Relaxed surfaces of ZrGaCoNiAl4 (I4mm)

Miller indices refer to the conventional cell with roughly a = 4.0 Å, c = 14.6 Å. A slab's termination, or an adsorbate's site, needn't be the most stable one. Unless it was free, the lattice is the bulk crystal's, which may come from another functional.

A (001) slab (16 Al, 4 Co, 4 Ga, 4 Ni and 4 Zr atoms), relaxed in r2SCAN with the first 12 atoms held:
32
Lattice="5.6055 0 0 0 5.605 0 0 0 27.5233" pbc="T T F"
Co 2.803 0 11.056
Co 0 2.803 11.056
Ni 0 0 11.326
Ni 2.803 2.803 11.326
Al 1.401 1.401 12.677
Al 4.204 1.401 12.677
Al 1.401 4.204 12.677
Al 4.204 4.204 12.677
Ga 2.803 0 14.846
Ga 0 2.803 14.846
Zr 0 0 14.895
Zr 2.803 2.803 14.895
Ga 0 0 7.537
Ga 2.803 2.803 7.537
Zr 2.803 0 7.624
Zr 0 2.803 7.624
Al 1.401 1.401 9.727
Al 4.204 1.401 9.727
Al 1.401 4.204 9.727
Al 4.204 4.204 9.727
Al 1.401 1.401 17.051
Al 4.204 1.401 17.051
Al 1.401 4.204 17.051
Al 4.204 4.204 17.051
Co 0 0 18.47
Co 2.803 2.803 18.47
Ni 2.803 0 18.637
Ni 0 2.803 18.637
Al 1.401 1.401 19.958
Al 4.204 1.401 19.958
Al 1.401 4.204 19.958
Al 4.204 4.204 19.958

A (001) slab (16 Al, 4 Co, 4 Ga, 4 Ni and 4 Zr atoms), relaxed in r2SCAN with the first 12 atoms held:
32
Lattice="5.6055 0 0 0 5.605 0 0 0 27.5197" pbc="T T F"
Ga 0 0 12.624
Ga 2.803 2.803 12.624
Zr 2.803 0 12.674
Zr 0 2.803 12.674
Al 1.401 1.401 14.846
Al 4.204 1.401 14.846
Al 1.401 4.204 14.846
Al 4.204 4.204 14.846
Co 2.803 0 16.18
Co 0 2.803 16.18
Ni 0 0 16.451
Ni 2.803 2.803 16.451
Al 1.401 1.401 7.584
Al 4.204 1.401 7.584
Al 1.401 4.204 7.584
Al 4.204 4.204 7.584
Co 0 0 8.802
Co 2.803 2.803 8.802
Ni 2.803 0 9.114
Ni 0 2.803 9.114
Al 1.401 1.401 10.463
Al 4.204 1.401 10.463
Al 1.401 4.204 10.463
Al 4.204 4.204 10.463
Al 1.401 1.401 17.805
Al 4.204 1.401 17.805
Al 1.401 4.204 17.805
Al 4.204 4.204 17.805
Zr 0 0 19.948
Zr 2.803 2.803 19.948
Ga 2.803 0 19.983
Ga 0 2.803 19.983

A (114) slab (24 Al, 6 Co, 6 Ga, 6 Ni and 6 Zr atoms, net moment 0.1 μB), relaxed in r2SCAN with the first 16 atoms held:
48
Lattice="5.605 0 0 -2.8025 9.2405 0 0 0 26.5761" pbc="T T F"
Al 1.401 3.989 11.956
Al 4.204 3.989 11.956
Co 2.803 1.85 12.087
Ga 0 6.564 12.158
Zr 2.803 6.603 12.188
Ni 0 2.065 12.251
Al -1.401 9.18 12.392
Al 1.401 9.18 12.392
Al 1.401 2.289 14.184
Al 4.204 2.289 14.184
Co 0 0.15 14.315
Zr 0 4.903 14.416
Ga 2.803 4.863 14.386
Ni 2.803 0.365 14.479
Al -1.401 7.48 14.62
Al 1.401 7.48 14.62
Al -1.449 7.4 7.436
Al 1.449 7.4 7.436
Ga 2.803 0.895 7.547
Zr 0 0.743 7.816
Al 1.389 3.384 7.842
Al 4.216 3.384 7.842
Co 2.803 5.323 7.775
Ni 0 5.52 7.855
Al -1.382 5.684 9.742
Al 1.382 5.684 9.742
Co 0 3.568 9.872
Ga 2.803 8.219 9.903
Ni 2.803 3.746 10.025
Zr 0 8.323 9.963
Al 1.403 1.653 10.144
Al 4.202 1.653 10.144
Al 1.39 0.591 16.412
Al 4.215 0.591 16.412
Co 0 7.732 16.546
Ga 0 3.222 16.659
Zr 2.803 3.188 16.669
Ni 2.803 7.901 16.678
Al -1.407 5.79 16.853
Al 1.407 5.79 16.853
Co 2.803 5.959 18.738
Al -1.42 8.09 18.7
Al 1.42 8.09 18.7
Zr 0 1.497 18.777
Ni 0 6.156 18.806
Ga 2.803 1.24 18.943
Al 1.342 4.102 19.177
Al 4.263 4.102 19.177

A (101) slab (24 Al, 6 Co, 6 Ga, 6 Ni and 6 Zr atoms), relaxed in r2SCAN with the first 18 atoms held:
48
Lattice="7.8626 0 0 1.9978 7.6711 0 0 0 26.4801" pbc="T T F"
Ga 5.846 2.574 11.327
Ga 6.845 6.409 11.327
Al 7.422 0.116 11.905
Al 8.421 3.951 11.905
Ni 1.558 1.643 12.323
Ni 2.557 5.478 12.323
Al 3.32 3.232 12.675
Al 4.319 7.068 12.675
Zr 4.893 0.774 13.253
Zr 5.892 4.61 13.253
Al 7.422 2.164 13.819
Al 8.421 5.999 13.819
Co 1.306 3.757 14.166
Co 2.304 7.592 14.166
Al 2.321 1.444 14.588
Al 3.32 5.28 14.588
Ga 4.847 2.834 15.153
Ga 5.846 6.67 15.153
Ga 8.696 5.926 7.625
Al 1.726 3.561 8.043
Al 2.758 7.564 8.037
Ni 2.558 1.385 8.648
Ni 3.454 5.244 8.635
Al 4.311 2.985 8.805
Al 5.276 6.807 8.8
Zr 5.858 0.464 9.385
Zr 6.895 4.406 9.383
Al 0.529 1.911 9.922
Al 1.575 5.735 10.103
Co 2.309 3.477 10.411
Co 3.312 7.349 10.406
Al 3.345 1.174 10.789
Al 4.33 5.023 10.761
Al 6.415 0.369 15.743
Al 7.404 4.224 15.718
Ni 0.548 1.919 16.088
Ni 1.554 5.726 16.093
Al 3.311 7.331 16.385
Al 2.367 3.479 16.501
Zr 3.888 0.981 17.115
Zr 4.912 4.921 17.106
Al 6.438 2.43 17.697
Al 7.462 6.241 17.715
Co 7.28 0.154 17.92
Co 8.262 3.99 17.877
Al 1.207 1.785 18.456
Al 2.163 5.533 18.477
Ga 4.144 7.11 18.855

A (116) slab (24 Al, 6 Co, 6 Ga, 6 Ni and 6 Zr atoms, net moment 0.9 μB), relaxed in r2SCAN with the first 19 atoms held:
48
Lattice="5.6055 0 0 0 11.1648 0 0 0 25.3498" pbc="T T F"
Zr 0 4.202 10.474
Al 1.401 1.717 11.188
Al 4.204 1.717 11.188
Co 2.803 10.949 11.27
Ni 0 10.771 11.474
Al 1.401 8.827 11.57
Al 4.204 8.827 11.57
Ga 0 6.344 12.281
Zr 2.803 6.312 12.318
Al 1.401 3.827 13.032
Al 4.204 3.827 13.032
Co 0 1.894 13.114
Ni 2.803 1.717 13.318
Al 1.401 10.937 13.414
Al 4.204 10.937 13.414
Ga 2.803 8.455 14.125
Zr 0 8.422 14.162
Al 1.401 5.938 14.876
Al 4.204 5.938 14.876
Al 1.405 8.433 7.556
Al 4.201 8.433 7.556
Co 2.803 6.582 7.688
Al 1.449 4.531 7.849
Al 4.157 4.531 7.849
Ni 0 6.436 7.891
Ga 0 1.992 8.454
Zr 2.803 2.141 8.721
Al 1.408 10.818 9.245
Al 4.198 10.818 9.245
Co 0 8.881 9.418
Ni 2.803 8.716 9.632
Al 1.406 6.715 9.75
Al 4.2 6.715 9.75
Ga 2.803 4.265 10.426
Co 2.803 3.947 15.013
Ni 0 3.839 15.131
Al 1.357 1.865 15.22
Al 4.249 1.865 15.22
Zr 2.803 10.587 16.033
Ga 0 10.359 16.334
Co 0 6.175 16.748
Al 1.458 8.073 16.811
Al 4.148 8.073 16.811
Ni 2.803 6.016 16.871
Al 1.358 4.124 17.154
Al 4.248 4.124 17.154
Ga 2.803 1.925 17.635
Zr 0 1.553 17.693
